Relaxed structures from a DFT study of interstitial Al at the Si core of the basal 90° Shockley partial in SiC (P63mc)

They can include metastable forms and reference structures, such as a clean host or a free molecule. Learned potentials proposed many of the starting structures, and made any amorphous part.

The defect in the dipole's cell (AlC448Si448, net moment 1 μB), relaxed in r2SCAN:
897
Lattice="19.5527 -20.1928 -1.5565 17.7566 20.1928 1.5522 0 0 12.3107" pbc="T T T"
Si 8.977 -2.387 -0.185
C 8.892 -5.505 -0.064
C 17.584 -17.969 -0.015
Si 19.375 -17.343 -0.01
C 19.454 -15.451 -0.012
Si 15.932 -14.805 -0.014
Si 21.242 -14.823 -0.012
C 15.964 -12.914 -0.014
C 21.281 -12.921 -0.014
Si 14.2 -12.283 -0.014
Si 19.508 -12.291 -0.013
Si 24.852 -12.304 -0.02
C 14.2 -10.409 -0.014
C 19.516 -10.399 -0.012
C 24.864 -10.391 -0.015
Si 12.425 -9.796 -0.016
Si 17.737 -9.77 -0.012
Si 23.081 -9.753 -0.012
Si 28.434 -9.758 -0.016
C 12.409 -7.922 -0.02
C 17.714 -7.877 -0.011
C 23.07 -7.843 -0.009
C 28.451 -7.828 -0.007
Si 8.884 -7.354 -0.036
Si 14.167 -7.288 -0.013
Si 19.482 -7.243 -0.009
Si 24.852 -7.192 -0.009
Si 30.259 -7.237 -0.001
C 14.125 -5.41 -0.009
C 19.423 -5.353 -0.007
C 24.814 -5.283 -0.004
C 30.312 -5.346 0.012
Si 10.645 -4.889 -0.02
Si 5.419 -4.812 -0.022
Si 15.867 -4.752 -0.007
Si 21.185 -4.705 -0.006
Si 32.148 -4.739 0.002
Si 26.599 -4.599 0.027
C 10.654 -3.058 -0.01
C 5.504 -2.926 -0.02
C 15.763 -2.86 0.001
C 21.055 -2.808 -0.005
C 32.395 -2.841 0.047
Si 13.981 -2.256 0.003
Si 3.807 -2.237 0.01
Si 19.24 -2.196 -0.003
C 13.774 -0.369 0.027
C 19.028 -0.31 0
C 36.034 -0.308 -0.005
Si 30.671 -2.274 0.069
Si 24.526 -2.105 0.058
C 4.066 -0.344 0.07
Si 5.939 0.246 0.121
Si 11.984 0.228 0.07
C 26.378 -2.678 0.169
Si 27.094 0.58 0.364
Si 9.404 0.205 1.2
C 8.079 -3.028 1.362
Si 25.025 0.552 1.412
C 8.963 2.096 1.412
C 20.237 -17.98 1.532
C 22.119 -15.464 1.528
C 16.801 -15.439 1.524
Si 18.58 -14.812 1.525
Si 23.919 -14.847 1.521
C 13.32 -12.893 1.525
C 18.619 -12.916 1.526
C 23.952 -12.935 1.521
Si 16.851 -12.288 1.525
Si 22.176 -12.293 1.525
C 11.546 -10.416 1.524
C 16.855 -10.404 1.525
C 22.188 -10.393 1.527
C 27.539 -10.405 1.523
Si 9.771 -9.809 1.522
Si 15.079 -9.783 1.525
Si 20.404 -9.763 1.527
Si 25.759 -9.748 1.525
C 9.764 -7.945 1.51
C 15.058 -7.899 1.525
C 20.384 -7.864 1.53
C 25.761 -7.825 1.529
Si 11.528 -7.329 1.524
Si 16.817 -7.261 1.528
Si 22.159 -7.225 1.53
Si 27.55 -7.182 1.532
C 6.264 -5.456 1.514
C 11.508 -5.467 1.528
C 16.763 -5.375 1.532
C 22.103 -5.331 1.533
C 27.555 -5.255 1.542
Si 8.035 -4.877 1.456
Si 13.238 -4.79 1.528
Si 18.514 -4.728 1.533
Si 23.872 -4.671 1.538
Si 29.399 -4.686 1.531
C 2.913 -2.871 1.542
C 13.163 -2.9 1.54
C 18.393 -2.834 1.537
C 29.49 -2.787 1.511
Si 6.383 -2.357 1.524
Si 11.394 -2.312 1.524
Si 16.594 -2.218 1.542
C 21.648 -0.287 1.542
C 33.391 -0.293 1.505
Si 19.858 0.332 1.547
Si 35.186 0.333 1.526
Si 29.926 0.363 1.505
C 3.358 2.196 1.55
C 14.368 2.176 1.55
C 19.698 2.224 1.545
C 30.071 2.262 1.542
C 24.878 2.406 1.547
Si 5.184 2.8 1.543
Si 10.746 2.757 1.514
Si 16.138 2.821 1.546
Si 21.439 2.874 1.545
Si 31.849 2.877 1.535
C 5.248 4.701 1.535
C 10.682 4.66 1.53
C 16.057 4.711 1.542
C 21.378 4.758 1.547
C 31.913 4.765 1.537
Si 7.055 5.311 1.508
Si 12.463 5.314 1.539
Si 17.827 5.356 1.542
Si 28.413 5.456 1.545
C 7.075 7.234 1.527
C 12.441 7.223 1.54
C 17.793 7.25 1.542
C 23.108 7.294 1.548
C 28.419 7.319 1.54
Si 10.652 7.852 1.538
Si 16.01 7.866 1.542
Si 21.333 7.893 1.544
Si 26.644 7.917 1.546
C 10.659 9.769 1.544
C 16.01 9.759 1.544
C 21.327 9.769 1.541
C 26.641 9.777 1.537
Si 14.234 10.392 1.545
Si 19.558 10.397 1.543
Si 24.866 10.385 1.538
C 14.265 12.297 1.549
C 19.578 12.286 1.544
C 24.868 12.251 1.534
Si 16.053 12.921 1.548
Si 21.353 12.899 1.541
C 21.401 14.781 1.542
C 23.698 -2.777 1.572
Si 21.884 -2.171 1.552
Si 33.231 -2.189 1.574
Si 27.642 -2.096 1.579
C 11.151 -0.422 1.591
C 1.361 -0.317 1.551
C 16.373 -0.332 1.559
Si 3.165 0.304 1.567
Si 14.556 0.283 1.583
Si 26.634 3.005 1.6
C 26.647 4.856 1.572
Si 23.128 5.419 1.555
C 16.121 14.816 1.552
Si 17.916 15.446 1.55
C 18.045 17.342 1.557
Si 16.306 17.988 1.558
C 28.138 -0.245 1.689
C 6.752 -0.521 1.757
C 8.282 -0.527 2.472
Si 8.813 -2.358 2.905
Si 8.884 -7.341 3.044
C 8.881 -5.481 3.019
Si 10.619 -4.834 3.048
Si 24.659 -2.115 3.048
C 30.821 -0.263 3.005
C 24.381 -0.231 3.006
Si 32.57 0.35 3.047
Si 7.94 2.721 2.971
C 7.951 4.644 3.026
C 17.575 -17.968 3.063
Si 19.368 -17.342 3.067
C 19.45 -15.45 3.065
Si 15.943 -14.79 3.064
Si 21.239 -14.822 3.065
C 15.971 -12.905 3.065
C 21.279 -12.92 3.064
Si 14.202 -12.285 3.066
Si 19.507 -12.29 3.065
Si 24.853 -12.307 3.058
C 14.202 -10.412 3.065
C 19.516 -10.398 3.066
C 24.865 -10.394 3.064
Si 12.428 -9.8 3.062
Si 17.736 -9.772 3.066
Si 23.082 -9.753 3.066
Si 28.433 -9.758 3.064
C 12.415 -7.932 3.058
C 17.713 -7.879 3.067
C 23.073 -7.841 3.068
C 28.445 -7.826 3.073
Si 14.169 -7.289 3.062
Si 19.481 -7.244 3.069
Si 24.856 -7.193 3.069
Si 30.246 -7.216 3.079
C 14.127 -5.412 3.064
C 19.422 -5.355 3.072
C 24.826 -5.281 3.07
C 30.278 -5.298 3.089
Si 5.421 -4.817 3.063
Si 15.866 -4.75 3.071
Si 21.183 -4.708 3.074
Si 32.111 -4.712 3.077
Si 26.621 -4.616 3.078
C 5.513 -2.94 3.071
C 10.577 -2.939 3.055
C 15.758 -2.857 3.078
C 21.042 -2.816 3.084
C 32.214 -2.814 3.079
C 26.571 -2.685 3.079
Si 13.97 -2.25 3.085
Si 3.806 -2.247 3.079
Si 19.234 -2.2 3.081
Si 30.432 -2.126 3.076
C 13.687 -0.368 3.14
C 3.985 -0.348 3.108
C 19.017 -0.315 3.078
C 36.024 -0.305 3.078
Si 5.774 0.243 3.144
Si 0.522 0.322 3.094
Si 17.224 0.311 3.088
Si 22.522 0.365 3.054
C 6.07 2.134 3.066
C 11.653 2.119 3.085
C 17.051 2.204 3.083
C 32.705 2.245 3.07
C 22.331 2.253 3.082
C 27.508 2.37 3.137
Si 2.492 2.833 3.091
Si 13.442 2.781 3.089
Si 18.803 2.846 3.08
Si 24.046 2.94 3.102
Si 34.482 2.864 3.073
Si 29.264 2.982 3.083
C 13.369 4.679 3.08
C 18.726 4.732 3.081
C 24.013 4.81 3.1
C 29.29 4.837 3.075
Si 9.755 5.28 3.064
Si 15.148 5.333 3.082
Si 20.485 5.379 3.083
Si 31.062 5.424 3.077
Si 25.768 5.45 3.106
C 9.755 7.208 3.075
C 15.119 7.235 3.081
C 20.455 7.266 3.082
C 25.761 7.315 3.089
Si 7.976 7.866 3.069
Si 13.332 7.854 3.082
Si 18.677 7.878 3.081
Si 23.986 7.91 3.085
Si 29.305 7.913 3.079
C 13.337 9.757 3.085
C 18.673 9.764 3.081
C 23.982 9.774 3.079
Si 11.559 10.406 3.087
Si 16.901 10.394 3.083
Si 22.211 10.393 3.08
C 11.587 12.319 3.098
C 16.929 12.292 3.086
C 22.221 12.272 3.079
Si 13.386 12.929 3.094
Si 18.709 12.915 3.084
Si 23.994 12.869 3.072
C 13.453 14.823 3.104
C 18.772 14.805 3.088
Si 20.555 15.427 3.084
Si 15.261 15.454 3.098
C 15.416 17.352 3.116
Si 18.941 17.978 3.098
Si 11.812 0.218 3.186
Si 27.861 0.556 3.426
Si 8.342 0.215 4.293
C 8.066 -3.008 4.495
Si 29.964 0.524 4.464
C 8.793 2.083 4.502
C 20.236 -17.978 4.604
Si 22.041 -17.357 4.608
C 22.119 -15.462 4.602
C 16.8 -15.44 4.604
Si 18.58 -14.812 4.605
Si 23.919 -14.845 4.596
C 13.317 -12.898 4.604
C 18.619 -12.916 4.605
C 23.952 -12.934 4.597
Si 16.852 -12.287 4.605
Si 22.176 -12.293 4.602
C 11.546 -10.416 4.601
C 16.855 -10.403 4.605
C 22.188 -10.392 4.604
C 27.538 -10.405 4.6
Si 9.771 -9.81 4.596
Si 15.079 -9.781 4.603
Si 20.405 -9.761 4.605
Si 25.759 -9.748 4.604
C 9.765 -7.947 4.582
C 15.056 -7.897 4.603
C 20.388 -7.86 4.607
C 25.76 -7.823 4.609
Si 11.527 -7.326 4.588
Si 16.817 -7.261 4.606
Si 22.165 -7.22 4.608
Si 27.547 -7.175 4.615
C 6.265 -5.462 4.596
C 11.506 -5.462 4.581
C 16.761 -5.376 4.609
C 22.117 -5.322 4.61
C 27.538 -5.243 4.628
Si 8.027 -4.868 4.555
Si 13.245 -4.802 4.603
Si 18.513 -4.729 4.611
Si 23.896 -4.663 4.61
Si 29.349 -4.613 4.613
C 2.922 -2.866 4.62
C 13.177 -2.922 4.613
C 18.386 -2.837 4.615
C 23.794 -2.76 4.604
C 29.35 -2.639 4.611
Si 11.413 -2.366 4.625
Si 6.388 -2.298 4.608
Si 16.592 -2.219 4.618
Si 21.926 -2.17 4.606
Si 33.153 -2.183 4.611
C 1.381 -0.316 4.639
C 16.384 -0.333 4.624
C 21.667 -0.29 4.582
C 33.371 -0.29 4.602
Si 14.58 0.285 4.64
Si 19.866 0.329 4.603
Si 35.172 0.333 4.614
Si 25.098 0.392 4.6
C 3.373 2.191 4.633
C 14.383 2.178 4.623
C 19.699 2.222 4.616
C 24.938 2.29 4.629
C 30.128 2.376 4.614
Si 10.677 2.685 4.598
Si 5.205 2.786 4.626
Si 16.145 2.824 4.621
Si 21.44 2.87 4.616
Si 31.882 2.925 4.614
C 10.649 4.619 4.61
C 5.255 4.691 4.614
C 16.061 4.713 4.619
C 21.377 4.756 4.619
C 26.65 4.832 4.643
C 31.933 4.798 4.615
Si 7.062 5.298 4.587
Si 12.446 5.294 4.616
Si 17.828 5.357 4.619
Si 23.125 5.424 4.625
Si 28.416 5.44 4.626
C 7.078 7.226 4.604
C 12.432 7.212 4.618
C 17.794 7.251 4.62
C 23.106 7.297 4.622
C 28.42 7.309 4.619
Si 10.649 7.852 4.616
Si 16.011 7.866 4.62
Si 21.332 7.894 4.62
Si 26.646 7.915 4.623
C 10.657 9.768 4.621
C 16.011 9.759 4.621
C 21.327 9.769 4.619
C 26.642 9.774 4.614
Si 14.235 10.394 4.624
Si 19.558 10.396 4.62
Si 24.868 10.387 4.615
C 14.267 12.297 4.63
C 19.579 12.285 4.621
C 24.869 12.256 4.61
Si 16.056 12.921 4.627
Si 21.353 12.898 4.619
C 16.124 14.814 4.633
C 21.402 14.778 4.62
Si 17.918 15.447 4.63
C 18.048 17.345 4.641
Si 16.307 17.989 4.644
Si 27.374 -2.065 4.679
C 6.6 -0.401 4.686
Si 3.195 0.3 4.665
Si 26.653 2.971 4.67
C 11.02 -0.536 4.835
C 26.878 -0.231 4.794
C 9.482 -0.555 5.513
Si 8.978 -2.387 5.971
C 17.585 -17.967 6.137
Si 19.375 -17.342 6.144
C 19.455 -15.45 6.143
Si 15.934 -14.801 6.143
Si 21.243 -14.822 6.143
C 15.966 -12.911 6.143
C 21.282 -12.92 6.142
Si 14.2 -12.283 6.142
Si 19.509 -12.289 6.142
Si 24.851 -12.305 6.136
C 14.2 -10.409 6.141
C 19.517 -10.397 6.143
C 24.864 -10.393 6.142
Si 12.425 -9.796 6.139
Si 17.738 -9.77 6.143
Si 23.081 -9.752 6.144
Si 28.434 -9.758 6.142
C 12.408 -7.922 6.135
C 17.714 -7.877 6.144
C 23.073 -7.841 6.147
Si 8.884 -7.354 6.119
Si 14.166 -7.288 6.142
Si 19.483 -7.243 6.146
Si 24.856 -7.192 6.15
Si 30.245 -7.212 6.14
C 8.892 -5.505 6.091
C 14.124 -5.411 6.146
C 19.425 -5.353 6.148
C 30.275 -5.294 6.137
Si 10.645 -4.889 6.135
Si 5.42 -4.812 6.133
Si 15.866 -4.752 6.149
Si 21.188 -4.706 6.147
Si 32.103 -4.7 6.145
C 10.654 -3.058 6.146
C 5.507 -2.926 6.136
C 21.055 -2.811 6.14
C 32.193 -2.791 6.139
Si 19.24 -2.198 6.147
Si 30.392 -2.115 6.136
C 19.027 -0.313 6.15
C 24.213 -0.253 6.105
C 36.035 -0.306 6.141
C 30.641 -0.223 6.079
Si 22.464 0.356 6.129
Si 32.502 0.363 6.121
C 11.68 2.12 6.141
C 22.323 2.252 6.149
Si 7.951 2.725 6.09
Si 24.042 2.942 6.149
C 7.955 4.647 6.125
Si 9.755 5.283 6.144
Si 7.976 7.867 6.147
C 28.446 -7.826 6.15
C 24.825 -5.279 6.156
Si 26.62 -4.614 6.191
C 15.761 -2.861 6.157
Si 13.979 -2.257 6.159
Si 3.811 -2.237 6.165
Si 24.625 -2.109 6.171
C 13.773 -0.369 6.182
C 4.068 -0.344 6.226
Si 11.983 0.228 6.225
Si 0.518 0.323 6.163
Si 17.218 0.31 6.164
C 6.101 2.143 6.182
C 17.049 2.203 6.161
C 32.695 2.248 6.152
C 27.495 2.355 6.226
Si 13.454 2.793 6.153
Si 18.804 2.843 6.156
Si 29.256 2.939 6.172
Si 34.479 2.862 6.155
C 13.374 4.686 6.155
C 18.726 4.73 6.157
C 24.012 4.811 6.153
C 29.283 4.812 6.165
Si 15.151 5.336 6.156
Si 20.485 5.377 6.157
Si 25.769 5.449 6.173
Si 31.055 5.415 6.157
C 9.755 7.209 6.152
C 15.12 7.237 6.158
C 20.456 7.265 6.158
C 25.761 7.314 6.162
Si 13.331 7.854 6.156
Si 18.678 7.878 6.159
Si 23.987 7.91 6.158
Si 29.305 7.914 6.157
C 13.335 9.757 6.159
C 18.674 9.763 6.159
C 23.982 9.774 6.155
Si 11.558 10.408 6.16
Si 16.903 10.393 6.16
Si 22.211 10.392 6.157
C 11.583 12.325 6.165
C 16.932 12.289 6.163
C 22.222 12.271 6.157
Si 13.382 12.937 6.166
Si 18.712 12.915 6.161
Si 23.995 12.866 6.151
C 13.439 14.837 6.169
C 18.776 14.804 6.164
Si 20.559 15.429 6.163
Si 15.249 15.458 6.167
C 15.365 17.359 6.169
Si 18.951 17.979 6.174
C 26.566 -2.686 6.256
Si 5.94 0.246 6.277
Si 27.15 0.537 6.531
Si 9.404 0.204 7.356
C 8.08 -3.028 7.518
Si 8.035 -4.877 7.612
Si 33.214 -2.186 7.645
C 33.397 -0.289 7.639
Si 25.045 0.549 7.565
C 8.963 2.096 7.568
C 20.238 -17.98 7.686
C 22.12 -15.464 7.683
C 16.805 -15.437 7.68
Si 18.583 -14.81 7.681
Si 23.919 -14.847 7.676
C 13.319 -12.891 7.681
C 18.62 -12.915 7.681
C 23.952 -12.935 7.677
Si 16.852 -12.287 7.68
Si 22.176 -12.293 7.68
C 11.545 -10.415 7.68
C 16.855 -10.403 7.681
C 22.188 -10.392 7.682
C 27.539 -10.404 7.679
Si 9.77 -9.809 7.677
Si 15.079 -9.782 7.681
Si 20.404 -9.763 7.683
Si 25.76 -9.748 7.682
C 9.764 -7.945 7.665
C 15.058 -7.899 7.68
C 20.385 -7.863 7.685
C 25.762 -7.824 7.688
Si 11.528 -7.329 7.68
Si 16.818 -7.261 7.683
Si 22.161 -7.224 7.686
Si 27.552 -7.179 7.697
C 6.264 -5.456 7.67
C 11.507 -5.468 7.683
C 16.764 -5.375 7.687
C 22.107 -5.329 7.688
C 27.558 -5.253 7.713
Si 13.238 -4.79 7.684
Si 18.515 -4.728 7.687
Si 23.878 -4.67 7.691
Si 29.403 -4.671 7.701
C 2.913 -2.871 7.694
C 13.163 -2.9 7.697
C 18.394 -2.834 7.689
C 23.719 -2.775 7.672
C 29.487 -2.772 7.726
Si 6.383 -2.357 7.681
Si 11.394 -2.312 7.681
Si 16.595 -2.218 7.696
Si 21.896 -2.17 7.678
C 11.151 -0.423 7.747
C 1.362 -0.317 7.702
C 16.373 -0.333 7.713
C 21.651 -0.288 7.676
Si 3.165 0.305 7.721
Si 14.556 0.283 7.738
Si 19.86 0.332 7.69
Si 35.188 0.334 7.67
Si 29.92 0.392 7.691
C 3.358 2.197 7.704
C 14.369 2.176 7.704
C 19.699 2.224 7.693
C 30.075 2.284 7.71
C 24.879 2.401 7.704
Si 5.184 2.8 7.698
Si 10.746 2.757 7.67
Si 16.138 2.821 7.7
Si 21.44 2.874 7.688
Si 31.851 2.887 7.694
Si 26.629 3.009 7.747
C 5.248 4.701 7.69
C 10.682 4.659 7.686
C 16.057 4.711 7.697
C 21.379 4.757 7.695
C 31.915 4.773 7.697
C 26.648 4.86 7.719
Si 7.055 5.311 7.663
Si 12.463 5.314 7.694
Si 17.827 5.356 7.696
Si 23.128 5.419 7.696
Si 28.414 5.454 7.699
C 7.075 7.234 7.682
C 12.44 7.223 7.696
C 17.793 7.25 7.697
C 23.109 7.294 7.696
C 28.419 7.319 7.695
Si 10.651 7.852 7.692
Si 16.01 7.866 7.698
Si 21.334 7.893 7.696
Si 26.645 7.916 7.699
C 10.657 9.768 7.696
C 16.01 9.758 7.698
C 21.328 9.768 7.696
C 26.642 9.777 7.691
Si 14.234 10.392 7.698
Si 19.559 10.396 7.698
Si 24.866 10.385 7.693
C 14.267 12.296 7.698
C 19.58 12.285 7.699
C 24.868 12.251 7.689
Si 16.055 12.921 7.699
Si 21.354 12.899 7.696
C 16.123 14.813 7.699
C 21.403 14.78 7.698
Si 17.917 15.446 7.701
C 18.046 17.342 7.701
Si 16.305 17.989 7.695
Si 27.659 -2.089 7.792
C 6.752 -0.521 7.912
C 28.147 -0.245 7.889
C 8.281 -0.527 8.628
Si 8.813 -2.358 9.061
C 30.869 -0.278 9.14
Si 7.94 2.721 9.126
C 17.582 -17.971 9.218
Si 19.372 -17.343 9.222
C 19.452 -15.45 9.221
Si 15.945 -14.789 9.219
Si 21.24 -14.822 9.22
C 15.972 -12.904 9.221
C 21.28 -12.92 9.219
Si 14.202 -12.285 9.221
Si 19.507 -12.29 9.22
Si 24.854 -12.306 9.214
C 14.202 -10.411 9.22
C 19.516 -10.398 9.222
C 24.866 -10.392 9.221
Si 12.428 -9.8 9.218
Si 17.737 -9.771 9.221
Si 23.082 -9.753 9.222
Si 28.434 -9.757 9.222
C 12.415 -7.931 9.213
C 17.713 -7.878 9.222
C 23.072 -7.842 9.225
C 28.45 -7.826 9.232
Si 8.884 -7.341 9.199
Si 14.169 -7.289 9.217
Si 19.481 -7.244 9.224
Si 24.855 -7.191 9.227
Si 30.258 -7.233 9.22
C 8.881 -5.481 9.175
C 14.128 -5.411 9.219
C 19.422 -5.354 9.226
C 24.822 -5.282 9.231
C 30.311 -5.344 9.215
Si 5.419 -4.817 9.219
Si 10.619 -4.834 9.204
Si 15.866 -4.75 9.226
Si 21.184 -4.706 9.226
Si 32.14 -4.725 9.217
Si 26.612 -4.601 9.244
C 5.51 -2.94 9.227
C 10.577 -2.939 9.211
C 15.76 -2.856 9.233
C 21.052 -2.812 9.224
C 32.364 -2.837 9.173
C 26.44 -2.673 9.191
Si 3.802 -2.247 9.234
Si 13.972 -2.25 9.24
Si 19.239 -2.198 9.229
Si 30.633 -2.193 9.18
Si 24.586 -2.101 9.175
C 19.02 -0.313 9.226
C 36.025 -0.306 9.224
C 24.33 -0.212 9.152
Si 0.523 0.321 9.245
Si 17.225 0.311 9.24
Si 22.496 0.374 9.194
Si 32.603 0.353 9.189
C 6.07 2.134 9.221
C 11.654 2.119 9.241
C 17.052 2.204 9.236
C 32.713 2.249 9.228
C 22.315 2.261 9.23
Si 2.492 2.833 9.246
Si 13.443 2.781 9.244
Si 18.804 2.846 9.232
Si 34.49 2.868 9.229
Si 24.022 2.967 9.242
Si 29.244 2.981 9.236
C 7.951 4.644 9.181
C 13.369 4.679 9.235
C 18.728 4.732 9.234
C 24.006 4.828 9.244
C 29.287 4.841 9.235
Si 9.755 5.28 9.22
Si 15.149 5.333 9.237
Si 20.486 5.379 9.234
Si 31.059 5.427 9.233
C 9.755 7.208 9.23
C 15.119 7.235 9.237
C 20.457 7.267 9.235
C 25.761 7.319 9.242
Si 7.976 7.867 9.225
Si 13.331 7.854 9.236
Si 18.678 7.878 9.236
Si 23.986 7.91 9.237
Si 29.304 7.914 9.235
C 13.336 9.757 9.237
C 18.673 9.764 9.236
C 23.981 9.774 9.233
Si 11.559 10.408 9.233
Si 16.902 10.394 9.237
Si 22.21 10.393 9.235
C 11.585 12.322 9.231
C 16.929 12.291 9.238
C 22.221 12.272 9.235
Si 13.384 12.934 9.233
Si 18.709 12.915 9.238
Si 23.994 12.869 9.228
C 13.448 14.83 9.227
C 18.772 14.805 9.24
Si 20.556 15.427 9.238
Si 15.256 15.457 9.233
C 15.405 17.354 9.22
Si 18.941 17.978 9.245
C 13.688 -0.368 9.295
C 3.983 -0.348 9.264
Si 5.773 0.243 9.3
Si 11.813 0.219 9.342
C 27.475 2.408 9.292
Si 25.765 5.455 9.255
Si 27.825 0.599 9.56
Si 8.342 0.215 10.448
Si 30.006 0.595 10.535
C 9.765 -7.947 10.738
Si 11.527 -7.326 10.743
C 11.506 -5.462 10.736
Si 8.026 -4.869 10.71
C 8.064 -3.008 10.651
C 21.651 -0.283 10.737
C 8.793 2.083 10.657
Si 7.062 5.298 10.743
C 20.237 -17.978 10.761
Si 22.042 -17.357 10.765
C 22.119 -15.462 10.758
C 16.799 -15.444 10.758
Si 18.58 -14.814 10.76
Si 23.919 -14.846 10.751
C 13.316 -12.898 10.76
C 18.619 -12.917 10.76
C 23.952 -12.934 10.752
Si 16.852 -12.287 10.76
Si 22.176 -12.293 10.757
C 11.546 -10.415 10.757
C 16.855 -10.403 10.761
C 22.188 -10.393 10.76
C 27.539 -10.406 10.756
Si 9.771 -9.81 10.752
Si 15.079 -9.781 10.759
Si 20.404 -9.762 10.761
Si 25.763 -9.744 10.759
C 15.057 -7.897 10.758
C 20.386 -7.861 10.762
C 25.768 -7.815 10.765
Si 16.817 -7.26 10.761
Si 22.162 -7.221 10.763
Si 27.558 -7.155 10.771
C 6.264 -5.462 10.751
C 16.763 -5.375 10.764
C 22.109 -5.324 10.765
C 27.571 -5.192 10.786
Si 13.245 -4.802 10.758
Si 18.514 -4.728 10.766
Si 23.883 -4.665 10.765
Si 29.466 -4.663 10.768
C 2.914 -2.866 10.775
C 13.178 -2.921 10.768
C 30.005 -2.912 10.774
C 18.393 -2.834 10.769
C 23.759 -2.756 10.76
Si 11.414 -2.366 10.78
Si 6.386 -2.298 10.763
Si 16.596 -2.218 10.772
Si 21.906 -2.164 10.761
Si 33.225 -2.2 10.752
C 6.599 -0.401 10.842
C 1.376 -0.317 10.795
C 16.388 -0.332 10.779
C 33.392 -0.3 10.752
Si 3.192 0.3 10.821
Si 14.582 0.285 10.795
Si 19.857 0.333 10.758
Si 35.186 0.331 10.769
Si 24.965 0.497 10.752
C 3.372 2.191 10.788
C 14.385 2.179 10.778
C 19.693 2.225 10.771
C 24.873 2.363 10.783
C 30.128 2.403 10.783
Si 10.677 2.685 10.753
Si 5.204 2.785 10.782
Si 16.146 2.824 10.776
Si 21.431 2.876 10.771
Si 31.894 2.932 10.772
Si 26.617 2.992 10.82
C 10.65 4.62 10.765
C 5.255 4.691 10.77
C 16.062 4.713 10.774
C 21.376 4.76 10.774
C 26.64 4.848 10.801
C 31.934 4.8 10.771
Si 12.446 5.294 10.771
Si 17.83 5.357 10.774
Si 23.122 5.431 10.779
Si 28.41 5.445 10.782
C 7.078 7.226 10.76
C 12.433 7.213 10.773
C 17.795 7.251 10.775
C 23.105 7.302 10.777
C 28.418 7.313 10.776
Si 10.65 7.853 10.77
Si 16.011 7.867 10.775
Si 21.332 7.896 10.775
Si 26.644 7.916 10.779
C 10.659 9.77 10.773
C 16.01 9.76 10.776
C 21.326 9.771 10.774
C 26.641 9.775 10.769
Si 14.234 10.395 10.775
Si 19.557 10.397 10.775
Si 24.867 10.386 10.771
C 14.264 12.299 10.775
C 19.577 12.286 10.777
C 24.869 12.256 10.766
Si 16.053 12.923 10.776
Si 21.352 12.899 10.774
C 16.121 14.817 10.776
C 21.4 14.779 10.776
Si 17.916 15.448 10.779
C 18.044 17.345 10.783
Si 16.303 17.988 10.774
Si 26.827 -1.916 10.853
C 26.687 -0.049 10.92
Al 28.948 -1.394 11.002
C 11.02 -0.536 10.99
C 9.482 -0.555 11.668
C 30.665 -0.299 12.224
Si 7.951 2.725 12.245
C 24.164 -0.237 12.273
Si 0.518 0.322 12.322
Si 17.219 0.311 12.322
Si 32.53 0.341 12.271
Si 22.43 0.366 12.297
C 6.1 2.143 12.338
C 11.68 2.12 12.296
C 17.049 2.204 12.318
C 32.696 2.232 12.304
C 22.304 2.261 12.312
Si 13.455 2.793 12.308
Si 18.803 2.844 12.315
Si 29.243 2.947 12.335
Si 34.483 2.856 12.31
Si 24.015 2.97 12.316
C 7.955 4.648 12.28
C 13.375 4.686 12.31
C 18.727 4.731 12.314
C 24.003 4.83 12.319
C 29.279 4.816 12.32
Si 9.755 5.284 12.299
Si 15.152 5.336 12.311
Si 20.486 5.378 12.316
Si 31.053 5.415 12.311
Si 25.764 5.454 12.335
C 9.756 7.211 12.307
C 15.121 7.236 12.313
C 20.456 7.266 12.315
C 25.76 7.318 12.321
Si 7.976 7.866 12.302
Si 13.333 7.854 12.311
Si 18.678 7.879 12.315
Si 23.985 7.91 12.317
Si 29.304 7.915 12.312
C 13.338 9.756 12.313
C 18.673 9.765 12.315
C 23.981 9.774 12.311
Si 11.561 10.404 12.314
Si 16.901 10.395 12.315
Si 22.21 10.393 12.313
C 11.589 12.314 12.319
C 16.927 12.293 12.317
C 22.22 12.271 12.312
Si 13.385 12.929 12.318
Si 18.708 12.917 12.316
Si 23.994 12.866 12.307
C 13.454 14.827 12.32
C 18.771 14.807 12.318
Si 20.555 15.43 12.317
Si 15.263 15.454 12.32
C 15.412 17.351 12.321
Si 18.941 17.979 12.328
C 27.479 2.379 12.373
